Relaxed structures: C2/m Pt3Si(110) on P42/mnm MoO2(100)

1 cell of Pt3Si(110) on 2 of MoO2(100), with [001] along [001]; the film is strained by +2.2% and +0.2% in the plane and −1.0% along its normal. The learned potential PET-MAD placed the film on the substrate, for up to three pairs of terminations. DFT then relaxed up to 6 Å on each side of the interface, with the rest of the substrate held and the rest of the film rigid, and the same atoms of each slab alone.

The interface (10 Mo, 20 O, 18 Pt and 6 Si atoms), relaxed in r2SCAN+rVV10:
54
Lattice="-5.4114 0 0 -2.7057 -4.912 0 0 0 38.4" pbc="T T F"
O -6.77 -4.74 6.726
O -4.064 -4.74 6.726
Mo -5.415 -4.893 8.066
Mo -2.71 -4.893 8.066
O -4.06 -1.136 8.938
O -1.354 -1.136 8.938
O -5.411 -3.515 9.309
O -2.705 -3.515 9.309
Mo -6.765 -2.469 10.482
Mo -4.059 -2.469 10.482
O -5.412 -1.381 11.486
O -2.707 -1.381 11.486
O -6.764 -3.844 11.807
O -4.058 -3.844 11.807
Mo -2.706 0 12.899
Mo 0 0 12.899
O -4.039 -1.097 13.897
O -1.381 -1.124 13.892
O -2.718 -3.603 14.292
O -5.409 -3.509 14.353
Mo -3.92 -2.412 15.338
Mo -1.477 -2.469 15.358
O -5.454 -1.37 16.241
O -2.67 -1.195 16.287
O -4.009 -3.668 16.847
O -6.794 -3.811 16.886
Mo -0.091 -0.073 17.73
Mo -5.229 -4.871 17.817
O -4.028 -1.182 18.385
O -1.363 -1.48 18.593
Si -1.651 -2.17 20.06
Pt -5.515 -3.949 20.236
Pt -2.864 -4.194 20.423
Pt -3.946 -1.606 20.362
Pt -6.054 -1.812 22.193
Si -7.549 -4.724 22.721
Pt -3.279 -2.571 22.75
Pt -5.199 -4.748 22.844
Pt -6.781 -3.304 24.678
Si -4.44 -3.329 24.738
Pt -0.554 -0.593 24.76
Pt -3.282 -1.197 25.154
Pt -3.287 -3.562 26.82
Pt -6 -4.166 27.22
Pt -5.276 -1.443 27.273
Si -2.197 -1.431 27.293
Pt -4.089 -4.856 29.146
Pt -3.343 -2.119 29.247
Si -4.485 -0.037 29.515
Pt -6.058 -2.861 29.592
Pt -5.768 -0.925 31.531
Pt -3.072 -0.296 31.469
Si -4.754 -3.075 31.672
Pt -2.456 -3.095 31.671

The strained slab of C2/m Pt3Si(110) alone (18 Pt and 6 Si atoms), relaxed in r2SCAN+rVV10:
24
Lattice="-5.4114 0 0 -2.7057 -4.912 0 0 0 25.6" pbc="T T F"
Pt -4.172 -1.663 7.143
Si -1.871 -1.705 7.125
Pt -3.549 -4.489 7.324
Pt -6.273 -3.858 7.252
Pt -5.994 -1.946 9.2
Si -7.566 -4.761 9.298
Pt -5.238 -4.837 9.633
Pt -3.317 -2.677 9.56
Pt -6.797 -3.37 11.489
Si -4.469 -3.367 11.559
Pt -0.568 -0.589 11.561
Pt -3.294 -1.242 11.951
Pt -3.299 -3.607 13.617
Pt -6.011 -4.211 14.017
Pt -5.287 -1.488 14.07
Si -2.209 -1.476 14.09
Pt -4.101 -4.902 15.943
Pt -3.354 -2.164 16.044
Si -4.496 -0.082 16.312
Pt -6.07 -2.907 16.389
Pt -5.78 -0.97 18.328
Pt -3.083 -0.341 18.266
Si -4.766 -3.121 18.469
Pt -2.468 -3.14 18.468

The interface (10 Mo, 20 O, 18 Pt and 6 Si atoms), relaxed in r2SCAN+rVV10:
54
Lattice="-5.4114 0 0 -2.7057 -4.912 0 0 0 38.4" pbc="T T F"
O -6.77 -4.74 6.708
O -4.064 -4.74 6.708
Mo -5.415 -4.893 8.048
Mo -2.71 -4.893 8.048
O -4.06 -1.136 8.92
O -1.354 -1.136 8.92
O -5.411 -3.515 9.291
O -2.705 -3.515 9.291
Mo -6.765 -2.469 10.464
Mo -4.059 -2.469 10.464
O -5.412 -1.381 11.468
O -2.707 -1.381 11.468
O -6.764 -3.844 11.789
O -4.058 -3.844 11.789
Mo -2.706 0 12.88
Mo 0 0 12.88
O -4.08 -1.099 13.87
O -1.32 -1.12 13.879
O -5.397 -3.6 14.271
O -2.697 -3.507 14.331
Mo -4.184 -2.413 15.312
Mo -6.638 -2.473 15.351
O -2.67 -1.357 16.19
O -5.415 -1.202 16.29
O -4.074 -3.675 16.805
O -6.741 -3.818 16.874
Mo -2.559 -0.046 17.728
Mo -2.886 -4.91 17.785
O -1.385 -1.422 18.468
O -4.031 -1.258 18.487
Si -4.043 -1.66 20.117
Pt -5.071 -3.795 20.154
Pt -2.445 -4.365 20.447
Pt -1.616 -1.729 20.492
Pt -3.272 -0.28 22.386
Si -0.929 -0.187 22.45
Pt -5.191 -2.334 22.534
Pt -2.472 -2.951 22.882
Pt -5.138 -0.343 24.545
Pt -2.435 -0.951 24.936
Si -6.75 -3.128 25.009
Pt -4.417 -3.141 24.989
Pt -5.944 -1.682 26.935
Si -3.611 -1.695 26.915
Pt -2.513 -3.87 26.987
Pt -5.207 -4.495 27.385
Pt -2.482 -1.921 29.023
Pt -5.175 -2.59 29.38
Pt -7.165 -4.673 29.48
Si -4.084 -4.742 29.578
Pt -3.356 -3.236 31.431
Si -6.407 -3.267 31.495
Pt -2.599 -0.478 31.515
Pt -5.356 -1.196 31.684

The strained slab of C2/m Pt3Si(110) alone (18 Pt and 6 Si atoms), relaxed in r2SCAN+rVV10:
24
Lattice="-5.4114 0 0 -2.7057 -4.912 0 0 0 25.6" pbc="T T F"
Pt -4.848 -3.691 7.048
Pt -7.613 -4.381 7.222
Si -3.828 -1.587 7.252
Pt -1.466 -1.617 7.334
Si -0.725 -0.109 9.153
Pt -3.065 -0.14 9.286
Pt -5.037 -2.28 9.359
Pt -2.338 -2.913 9.717
Pt -5.06 -0.369 11.356
Si -6.651 -3.173 11.843
Pt -4.318 -3.186 11.823
Pt -2.336 -0.996 11.77
Si -3.512 -1.739 13.749
Pt -2.414 -3.915 13.821
Pt -5.845 -1.727 13.768
Pt -5.108 -4.54 14.219
Pt -2.383 -1.966 15.856
Pt -5.077 -2.634 16.213
Pt -7.067 -4.718 16.313
Si -3.986 -4.787 16.412
Si -6.308 -3.312 18.329
Pt -3.257 -3.281 18.264
Pt -2.5 -0.522 18.349
Pt -5.257 -1.241 18.518
